Relaxed surfaces of La4Cu4O4SeS3 (P4mm)

Miller indices refer to the conventional cell with roughly a = 5.7 Å, c = 8.6 Å. A slab's termination, or an adsorbate's site, needn't be the most stable one. Unless it was free, the lattice is the bulk crystal's, which may come from another functional.

A (112) slab (16 Cu, 16 La, 16 O, 12 S and 4 Se atoms), relaxed in r2SCAN with the first 32 atoms held:
64
Lattice="8.007 0 0 0 11.7475 0 0 0 25.9693" pbc="T T F"
Cu 4.004 9.097 10.75
O 0 3.095 10.773
O 4.004 3.096 10.772
Cu 0 8.956 10.902
S 0 6.591 11.292
Se 4.004 6.625 11.325
La 0 0.805 11.374
La 4.004 0.819 11.387
La 2.002 4.018 11.631
La 6.005 4.018 11.631
S 2.002 9.988 11.721
S 6.005 9.988 11.721
O 2.001 1.732 12.237
O 6.006 1.732 12.237
Cu 1.898 7.662 12.29
Cu 6.109 7.662 12.29
O 0 0.368 13.702
O 4.004 0.367 13.703
Cu 0 6.369 13.679
Cu 4.004 6.227 13.831
S 4.004 3.862 14.222
Se 0 3.897 14.254
La 0 9.838 14.317
La 4.004 9.824 14.304
La 2.002 1.289 14.561
La 6.005 1.289 14.561
S 2.002 7.259 14.65
S 6.005 7.259 14.65
Cu 2.106 4.933 15.22
Cu 5.901 4.933 15.22
O 2.002 10.75 15.167
O 6.005 10.75 15.167
O 0 5.786 7.838
O 4.004 5.79 7.821
Se 0 9.221 8.292
S 4.004 9.222 8.397
Cu 4.004 11.527 8.391
Cu 0 11.645 8.385
La 0 3.545 8.51
La 4.004 3.54 8.509
La 2.009 6.728 8.609
La 5.998 6.728 8.609
S 2.02 0.971 8.654
S 5.987 0.971 8.654
O 2.004 4.447 9.272
O 6.003 4.447 9.272
Cu 2.015 10.197 9.361
Cu 5.992 10.197 9.361
Cu 4.004 3.654 16.632
Cu 0 3.901 16.729
O 0 9.393 16.667
O 4.004 9.391 16.666
S 0 1.085 17.324
La 0 7.129 17.332
La 4.004 7.122 17.341
Se 4.004 1.156 17.401
La 1.999 10.296 17.436
La 6.008 10.296 17.436
Cu 1.852 2.384 17.58
Cu 6.155 2.384 17.58
S 2.027 4.671 17.571
S 5.98 4.671 17.571
O 2.001 8.056 18.12
O 6.006 8.056 18.12

A (110) slab (12 Cu, 12 La, 12 O, 9 S and 3 Se atoms), relaxed in r2SCAN:
48
Lattice="8.007 0 0 0 8.5961 0 0 0 27.6505" pbc="T T F"
O 7.746 1.431 7.556
La 6.246 2.734 7.911
S 2.247 7.018 7.966
Cu 3.498 5.447 8.621
La 0.191 0.22 9.427
O 5.896 1.216 9.549
O 2.176 1.179 9.826
Se 7.998 4.22 9.808
S 4.232 3.971 9.921
La 3.966 8.478 9.939
Cu 1.559 6 9.954
Cu 5.939 5.353 10.453
O 0.052 1.201 11.685
Cu 3.731 5.397 11.708
O 4.075 1.193 11.85
La 6.092 2.387 11.811
La 2.043 2.455 11.756
S 2.065 6.943 11.938
S 6.099 7.054 11.87
Cu 7.993 5.572 11.996
O 2.03 1.244 13.825
O 6.106 1.197 13.825
S 0.042 4.095 13.825
Se 4.113 4.126 13.825
Cu 1.953 5.476 13.825
Cu 6.089 5.64 13.825
La 4.052 8.532 13.825
La 0.088 8.568 13.825
Cu 7.993 5.572 15.654
S 2.065 6.943 15.712
O 4.075 1.193 15.801
La 6.092 2.387 15.84
S 6.099 7.054 15.78
La 2.043 2.455 15.895
Cu 3.731 5.397 15.943
O 0.052 1.201 15.966
Cu 5.939 5.353 17.198
S 4.232 3.971 17.729
Cu 1.559 6 17.697
La 3.966 8.478 17.712
O 2.176 1.179 17.824
Se 7.998 4.22 17.842
O 5.896 1.216 18.102
La 0.191 0.22 18.224
Cu 3.498 5.447 19.03
La 6.246 2.734 19.74
S 2.247 7.018 19.684
O 7.746 1.431 20.094

A (113) slab (20 Cu, 20 La, 20 O, 15 S and 5 Se atoms), relaxed in r2SCAN with the first 32 atoms held:
80
Lattice="8.007 0 0 4.0035 14.7697 0 0 0 26.2828" pbc="T T F"
La 2.002 4.823 11.208
La 6.005 4.823 11.208
O 2.002 2.462 11.349
O 6.005 2.462 11.349
S 4.004 7.413 11.387
Se 8.007 7.44 11.425
Cu 8.007 9.977 11.352
Cu 4.004 9.808 11.473
O 4.004 0.835 12.514
O 8.007 0.834 12.514
S 6.005 10.657 12.48
S 10.009 10.657 12.48
Cu 5.901 8.265 12.577
Cu 10.113 8.265 12.577
La 4.004 13.239 12.649
La 8.007 13.251 12.665
La 2.002 1.568 13.538
La 6.005 1.568 13.538
S 8.007 4.157 13.717
Cu 4.004 6.721 13.682
O 6.005 13.977 13.679
O 10.009 13.977 13.679
Se 4.004 4.185 13.755
Cu 8.007 6.552 13.803
S 6.005 7.401 14.81
S 10.009 7.401 14.81
O 4.004 12.349 14.844
O 8.007 12.348 14.845
Cu 1.898 5.009 14.907
Cu 6.109 5.009 14.907
La 4.004 9.995 14.995
La 8.007 9.984 14.979
O 8.007 7.235 7.746
S 1.999 2.489 7.827
S 6.008 2.489 7.827
O 4.004 7.229 7.762
La 4.004 4.883 8.03
La 8.007 4.876 8.03
Cu 1.99 0.409 8.302
Cu 6.017 0.409 8.302
La 6.014 7.982 8.688
La 10 7.982 8.688
Se 4.004 10.496 8.874
O 1.999 5.662 8.957
O 6.008 5.662 8.957
S 8.007 10.426 9.02
Cu 8.007 12.637 9.439
Cu 4.004 12.829 9.43
S 6.037 13.755 9.926
S 9.977 13.755 9.926
O 4.004 4.129 10.213
O 8.007 4.123 10.215
Cu 5.993 11.1 10.18
Cu 10.021 11.1 10.18
La 4.004 1.781 10.304
La 8.007 1.781 10.308
La 6.002 13.026 15.89
La 10.012 13.026 15.89
O 6.012 10.688 15.985
O 10.002 10.688 15.985
Cu 8.007 3.704 16.078
S 4.004 1.091 16.215
Cu 4.004 3.842 16.18
Se 8.007 1.051 16.34
Cu 2.112 2.213 16.793
Cu 5.895 2.213 16.793
S 1.98 4.413 17.224
S 6.027 4.413 17.224
O 4.004 9.122 17.221
O 8.007 9.134 17.231
La 4.004 6.817 17.501
La 8.007 6.818 17.506
Cu 8.007 14.514 17.884
Cu 4.004 14.294 18.034
La 5.999 9.898 18.169
La 10.015 9.898 18.169
O 6.004 7.559 18.447
O 10.01 7.559 18.447
S 4.004 12.208 18.396
Se 8.007 12.377 18.56

A (111) slab (12 Cu, 12 La, 12 O, 9 S and 3 Se atoms), relaxed in r2SCAN with the first 20 atoms held:
48
Lattice="8.007 0 0 4.0035 9.4826 0 0 0 25.8856" pbc="T T F"
S 2.002 3.736 10.807
S 6.005 3.736 10.807
S 4.004 0.373 11.449
Se 8.007 0.416 11.469
O 4.004 6.371 12.034
O 8.007 6.371 12.035
Cu 2.106 1.7 12.067
Cu 5.901 1.7 12.067
La 6.005 7.513 12.566
La 10.009 7.513 12.566
La 4.004 4.395 13.323
La 8.007 4.378 13.314
Cu 4.004 0.899 13.788
O 6.006 5.526 13.849
O 10.008 5.526 13.849
Cu 8.007 0.811 13.976
S 2.002 2.045 14.436
S 6.005 2.045 14.436
S 4.004 8.165 15.078
Se 8.007 8.208 15.098
Se 4.004 2.111 7.728
S 8.007 1.939 7.943
O 4.004 7.928 8.354
O 8.007 7.968 8.371
Cu 1.956 2.764 8.723
Cu 6.051 2.764 8.723
La 5.988 9.064 8.775
La 10.026 9.064 8.775
La 4.004 6.027 9.714
La 8.007 6.059 9.718
Cu 4.004 2.284 10.196
O 6.001 7.145 10.169
O 10.013 7.145 10.169
Cu 8.007 2.504 10.26
Cu 2.007 0.173 15.706
Cu 6 0.173 15.706
O 4.004 4.749 15.713
O 8.007 4.742 15.716
La 6.003 5.849 16.167
La 10.011 5.849 16.167
La 4.004 2.849 17.115
La 8.007 2.835 17.12
Cu 4.004 9.149 17.15
Cu 8.007 9.267 17.354
O 2.004 3.96 17.533
O 6.003 3.96 17.533
S 1.963 0.451 18.005
S 6.044 0.451 18.005
